Relaxed structures: R-3c Al2O3(0001) on P-3m1 PtS2(0001)

4 cells of Al2O3(0001) on 7 of PtS2(0001), with [2-1-10] along [5-4-10]; the film is strained by −0.9% and −0.9% in the plane and +0.5% along its normal. The learned potential PET-MAD placed the film on the substrate, for up to three pairs of terminations. DFT then relaxed up to 6 Å on each side of the interface, with the rest of the substrate held and the rest of the film rigid, and the same atoms of each slab alone.

The interface (64 Al, 96 O, 35 Pt and 70 S atoms), relaxed in r2SCAN+rVV10:
265
Lattice="-1.7781 9.2391 0 -7.1123 -6.1594 0 0 0 56" pbc="T T F"
S -7.116 -2.06 7.453
S -3.56 -2.06 7.453
S -5.338 1.02 7.453
S -1.782 1.02 7.453
S -7.116 4.1 7.453
S -3.56 4.1 7.453
S -1.782 7.179 7.453
Pt -5.338 -3.087 8.69
Pt -7.116 -0.008 8.69
Pt -3.56 -0.008 8.69
Pt -5.338 3.072 8.69
Pt -1.782 3.072 8.69
Pt -3.56 6.152 8.69
Pt -1.782 9.232 8.69
S -7.116 -4.111 9.903
S -5.338 -1.031 9.903
S -1.782 -1.031 9.903
S -7.116 2.048 9.903
S -3.56 2.048 9.903
S -5.338 5.128 9.903
S -1.782 5.128 9.903
S -7.112 -2.053 12.536
S -3.556 -2.053 12.536
S -5.334 1.027 12.536
S -1.778 1.027 12.536
S -7.112 4.106 12.536
S -3.556 4.106 12.536
S -1.778 7.186 12.536
Pt -5.334 -3.08 13.761
Pt -7.112 0 13.761
Pt -3.556 0 13.761
Pt 0 0 13.761
Pt -5.334 3.08 13.761
Pt -1.778 3.08 13.761
Pt -3.556 6.159 13.761
S -7.112 -4.106 14.987
S -5.334 -1.027 14.987
S -1.778 -1.027 14.987
S -7.112 2.053 14.987
S -3.556 2.053 14.987
S -5.334 5.133 14.987
S -1.778 5.133 14.987
S -7.112 -2.053 17.63
S -3.556 -2.053 17.63
S -5.334 1.027 17.63
S -1.778 1.027 17.63
S -7.112 4.106 17.63
S -3.556 4.106 17.63
S -1.778 7.186 17.63
Pt -5.334 -3.08 18.855
Pt -7.112 0 18.855
Pt -3.556 0 18.855
Pt 0 0 18.855
Pt -5.334 3.08 18.855
Pt -1.778 3.08 18.855
Pt -3.556 6.159 18.855
S -7.112 -4.106 20.08
S -5.334 -1.027 20.08
S -1.778 -1.027 20.08
S -7.112 2.053 20.08
S -3.556 2.053 20.08
S -5.334 5.133 20.08
S -1.778 5.133 20.08
S -7.112 -2.053 22.723
S -3.556 -2.053 22.723
S -5.334 1.027 22.723
S -1.778 1.027 22.723
S -7.112 4.106 22.723
S -3.556 4.106 22.723
S -1.778 7.186 22.723
Pt -5.334 -3.08 23.948
Pt -7.112 0 23.948
Pt -3.556 0 23.948
Pt 0 0 23.948
Pt -5.334 3.08 23.948
Pt -1.778 3.08 23.948
Pt -3.556 6.159 23.948
S -7.112 -4.106 25.174
S -5.334 -1.027 25.174
S -1.778 -1.027 25.174
S -7.112 2.053 25.174
S -3.556 2.053 25.174
S -5.334 5.133 25.174
S -1.778 5.133 25.174
S -7.124 -2.06 27.821
S -3.565 -2.004 27.828
S -5.308 1.029 27.821
S -7.136 4.083 27.828
S -3.511 4.108 27.829
S -1.779 7.217 27.822
S -1.774 1.036 27.882
Pt -5.321 -3.075 29.02
Pt -7.108 0.009 29.015
Pt -5.33 3.099 29.021
Pt -3.561 6.163 29.021
Pt -3.57 0.007 29.092
Pt -8.874 3.075 29.092
Pt -1.767 3.107 29.092
S -7.023 -4.119 30.306
S -1.836 -1.078 30.306
S -5.356 -1.032 30.274
S -7.083 2.047 30.275
S -3.576 2.149 30.308
S -5.331 5.142 30.265
S -1.773 5.173 30.275
Al -6.253 -4.56 32.771
Al -2.614 -1.472 32.77
Al -3.538 3.073 32.778
Al -7.098 0.042 33.049
O -4.942 -3.534 33.103
O -6.823 -1.619 33.108
O -4.185 -0.93 33.124
O -5.797 1.111 33.108
O -7.714 3.049 33.124
O -5.082 3.698 33.104
O -2.283 4.163 33.126
O -4.162 6.119 33.104
O -1.563 6.792 33.106
O -1.357 -0.418 33.175
O -3.254 1.457 33.178
O -0.68 2.165 33.178
Al -5.308 -2.028 34.01
Al -6.202 2.627 34.011
Al -2.674 5.685 34.01
Al -1.763 1.068 34.08
Al -4.417 0.551 34.295
Al -0.885 3.624 34.296
Al -5.321 5.175 34.261
Al -1.768 8.268 34.294
O -6.425 -2.959 35.291
O -3.945 -2.499 35.283
O -5.606 -0.567 35.263
O -2.877 0.115 35.317
O -0.381 0.58 35.316
O -7.317 1.638 35.262
O -4.836 2.125 35.291
O -2.033 2.509 35.317
O -6.475 4.043 35.283
O -3.764 4.74 35.283
O -1.259 5.213 35.263
O -2.922 7.118 35.29
Al -6.206 -4.576 36.155
Al -2.652 -1.502 36.155
Al -7.098 0.042 36.176
Al -3.546 3.123 36.155
Al -5.318 -2.018 36.612
Al -1.764 1.068 36.639
Al -6.204 2.613 36.613
Al -2.659 5.69 36.613
O -5.118 -3.634 37.472
O -6.826 -1.376 37.473
O -4.016 -1.025 37.474
O -1.562 -0.554 37.472
O -6.007 0.986 37.472
O -3.269 1.704 37.473
O -0.46 2.054 37.474
O -7.715 3.244 37.473
O -4.905 3.594 37.474
O -2.451 4.065 37.472
O -4.159 6.324 37.473
O -1.349 6.674 37.474
Al -4.431 0.555 38.323
Al -0.875 3.635 38.323
Al -5.32 5.175 38.323
Al -1.764 8.255 38.323
Al -6.209 -4.577 38.793
Al -2.653 -1.498 38.793
Al -7.098 0.042 38.793
Al -3.542 3.122 38.793
O -6.623 -2.997 39.643
O -3.814 -2.648 39.642
O -5.521 -0.389 39.642
O -3.067 0.083 39.643
O -0.258 0.432 39.642
O -7.512 1.623 39.643
O -4.703 1.972 39.642
O -1.965 2.691 39.642
O -6.411 4.231 39.642
O -3.956 4.702 39.643
O -1.147 5.051 39.642
O -2.854 7.31 39.642
Al -5.319 -2.011 40.493
Al -1.763 1.069 40.493
Al -6.208 2.608 40.493
Al -2.652 5.688 40.493
Al -4.43 0.555 40.963
Al -0.874 3.635 40.963
Al -5.319 5.175 40.963
Al -1.763 8.255 40.963
O -5.048 -3.429 41.813
O -6.683 -1.538 41.814
O -4.229 -1.068 41.812
O -1.491 -0.349 41.813
O -5.937 1.191 41.813
O -3.127 1.541 41.814
O -0.673 2.012 41.812
O -7.572 3.081 41.814
O -5.118 3.552 41.812
O -2.381 4.271 41.813
O -4.016 6.161 41.814
O -1.562 6.632 41.812
Al -6.209 -4.578 42.663
Al -2.653 -1.498 42.663
Al -7.098 0.042 42.663
Al -3.542 3.122 42.663
Al -5.32 -2.011 43.133
Al -1.764 1.069 43.133
Al -6.209 2.608 43.133
Al -2.653 5.688 43.133
O -6.481 -3.161 43.983
O -3.743 -2.442 43.983
O -5.734 -0.431 43.983
O -2.925 -0.081 43.983
O -0.187 0.638 43.983
O -7.37 1.459 43.983
O -4.633 2.178 43.983
O -2.178 2.649 43.983
O -6.623 4.189 43.983
O -3.814 4.538 43.983
O -1.076 5.257 43.983
O -3.067 7.269 43.983
Al -4.43 0.555 44.837
Al -0.874 3.635 44.837
Al -5.319 5.175 44.837
Al -1.763 8.255 44.837
Al -6.208 -4.578 45.288
Al -2.652 -1.498 45.288
Al -7.098 0.042 45.288
Al -3.541 3.121 45.288
O -4.927 -3.584 46.167
O -6.878 -1.566 46.167
O -4.154 -0.885 46.168
O -1.371 -0.504 46.167
O -5.816 1.036 46.167
O -3.321 1.514 46.167
O -0.598 2.195 46.168
O -7.767 3.053 46.167
O -5.043 3.734 46.168
O -2.26 4.116 46.167
O -4.21 6.133 46.167
O -1.487 6.814 46.168
Al -5.32 -2.011 47.172
Al -1.764 1.068 47.172
Al -6.209 2.608 47.172
Al -2.653 5.688 47.172
Al -4.431 0.555 47.429
Al -0.875 3.635 47.429
Al -5.32 5.174 47.429
Al -1.764 8.254 47.429
O -6.485 -2.931 48.327
O -3.94 -2.561 48.327
O -5.535 -0.543 48.328
O -2.929 0.149 48.327
O -0.384 0.519 48.327
O -7.374 1.689 48.327
O -4.83 2.059 48.327
O -1.979 2.537 48.328
O -6.424 4.077 48.328
O -3.818 4.768 48.327
O -1.273 5.139 48.327
O -2.868 7.156 48.328
Al -6.209 -4.577 48.54
Al -2.653 -1.498 48.54
Al -7.098 0.042 48.54
Al -3.542 3.122 48.54

The strained slab of R-3c Al2O3(0001) alone (64 Al and 96 O atoms), relaxed in r2SCAN+rVV10:
160
Lattice="-1.7781 9.2391 0 -7.1123 -6.1594 0 0 0 28.8" pbc="T T F"
Al -6.208 -4.573 6.614
Al -2.652 -1.494 6.615
Al -7.097 0.046 6.615
Al -3.54 3.126 6.615
O -4.92 -3.509 6.796
O -6.819 -1.601 6.797
O -4.217 -0.91 6.796
O -1.364 -0.43 6.796
O -5.809 1.11 6.796
O -3.263 1.478 6.796
O -0.661 2.169 6.796
O -7.708 3.019 6.796
O -5.106 3.709 6.796
O -2.252 4.19 6.796
O -4.152 6.098 6.796
O -1.55 6.789 6.797
Al -5.319 -2.007 7.693
Al -1.762 1.073 7.693
Al -6.208 2.613 7.693
Al -2.652 5.692 7.693
Al -4.429 0.559 7.951
Al -0.873 3.639 7.951
Al -5.319 5.179 7.951
Al -1.762 8.259 7.951
O -6.427 -2.966 8.958
O -3.934 -2.487 8.958
O -5.595 -0.568 8.958
O -2.87 0.114 8.958
O -0.378 0.592 8.958
O -7.316 1.654 8.958
O -4.823 2.132 8.958
O -2.039 2.512 8.958
O -6.484 4.051 8.958
O -3.76 4.733 8.958
O -1.267 5.213 8.958
O -2.928 7.131 8.958
Al -6.207 -4.573 9.841
Al -2.651 -1.494 9.841
Al -7.096 0.046 9.841
Al -3.54 3.126 9.841
Al -5.318 -2.007 10.289
Al -1.762 1.073 10.289
Al -6.207 2.613 10.289
Al -2.651 5.692 10.289
O -5.116 -3.63 11.145
O -6.824 -1.371 11.146
O -4.015 -1.021 11.146
O -1.56 -0.55 11.145
O -6.005 0.99 11.145
O -3.268 1.708 11.146
O -0.459 2.059 11.146
O -7.713 3.248 11.146
O -4.904 3.599 11.146
O -2.449 4.07 11.145
O -4.157 6.328 11.146
O -1.347 6.678 11.146
Al -4.429 0.56 11.996
Al -0.873 3.639 11.996
Al -5.318 5.179 11.996
Al -1.762 8.259 11.996
Al -6.207 -4.573 12.465
Al -2.651 -1.493 12.465
Al -7.096 0.046 12.465
Al -3.54 3.126 12.465
O -6.621 -2.993 13.315
O -3.812 -2.643 13.315
O -5.52 -0.385 13.315
O -3.065 0.087 13.315
O -0.256 0.436 13.315
O -7.51 1.627 13.315
O -4.701 1.976 13.315
O -1.964 2.695 13.315
O -6.409 4.235 13.315
O -3.954 4.707 13.315
O -1.145 5.056 13.315
O -2.853 7.315 13.315
Al -5.317 -2.007 14.165
Al -1.761 1.073 14.165
Al -6.206 2.613 14.165
Al -2.65 5.692 14.165
Al -4.429 0.56 14.636
Al -0.873 3.639 14.636
Al -5.318 5.179 14.636
Al -1.762 8.259 14.636
O -5.046 -3.424 15.486
O -6.682 -1.534 15.487
O -4.227 -1.063 15.485
O -1.49 -0.345 15.486
O -5.935 1.195 15.486
O -3.126 1.546 15.487
O -0.671 2.016 15.485
O -7.571 3.085 15.487
O -5.116 3.556 15.485
O -2.379 4.275 15.486
O -4.015 6.165 15.487
O -1.56 6.636 15.485
Al -6.207 -4.573 16.336
Al -2.651 -1.494 16.336
Al -7.096 0.046 16.336
Al -3.54 3.126 16.336
Al -5.318 -2.007 16.806
Al -1.762 1.073 16.806
Al -6.207 2.613 16.806
Al -2.651 5.692 16.806
O -6.479 -3.157 17.656
O -3.742 -2.438 17.656
O -5.732 -0.426 17.656
O -2.923 -0.077 17.656
O -0.186 0.642 17.656
O -7.368 1.463 17.656
O -4.631 2.182 17.656
O -2.176 2.654 17.656
O -6.621 4.193 17.656
O -3.812 4.543 17.656
O -1.075 5.261 17.656
O -3.065 7.273 17.656
Al -4.428 0.56 18.51
Al -0.872 3.639 18.51
Al -5.317 5.179 18.51
Al -1.761 8.259 18.51
Al -6.207 -4.573 18.96
Al -2.651 -1.494 18.96
Al -7.096 0.046 18.96
Al -3.54 3.126 18.96
O -4.925 -3.579 19.84
O -6.876 -1.562 19.839
O -4.153 -0.881 19.84
O -1.369 -0.5 19.84
O -5.814 1.04 19.84
O -3.32 1.518 19.839
O -0.597 2.199 19.84
O -7.765 3.058 19.839
O -5.042 3.739 19.84
O -2.258 4.12 19.84
O -4.209 6.138 19.839
O -1.486 6.818 19.84
Al -5.318 -2.007 20.844
Al -1.762 1.073 20.844
Al -6.207 2.612 20.844
Al -2.651 5.692 20.844
Al -4.429 0.559 21.102
Al -0.873 3.639 21.102
Al -5.318 5.179 21.102
Al -1.762 8.258 21.102
O -6.483 -2.927 22
O -3.939 -2.556 22
O -5.533 -0.538 22.001
O -2.927 0.153 22
O -0.383 0.523 22
O -7.372 1.693 22
O -4.828 2.063 22
O -1.977 2.541 22.001
O -6.422 4.081 22.001
O -3.816 4.773 22
O -1.272 5.143 22
O -2.866 7.161 22.001
Al -6.208 -4.573 22.213
Al -2.652 -1.493 22.213
Al -7.097 0.046 22.213
Al -3.541 3.126 22.213
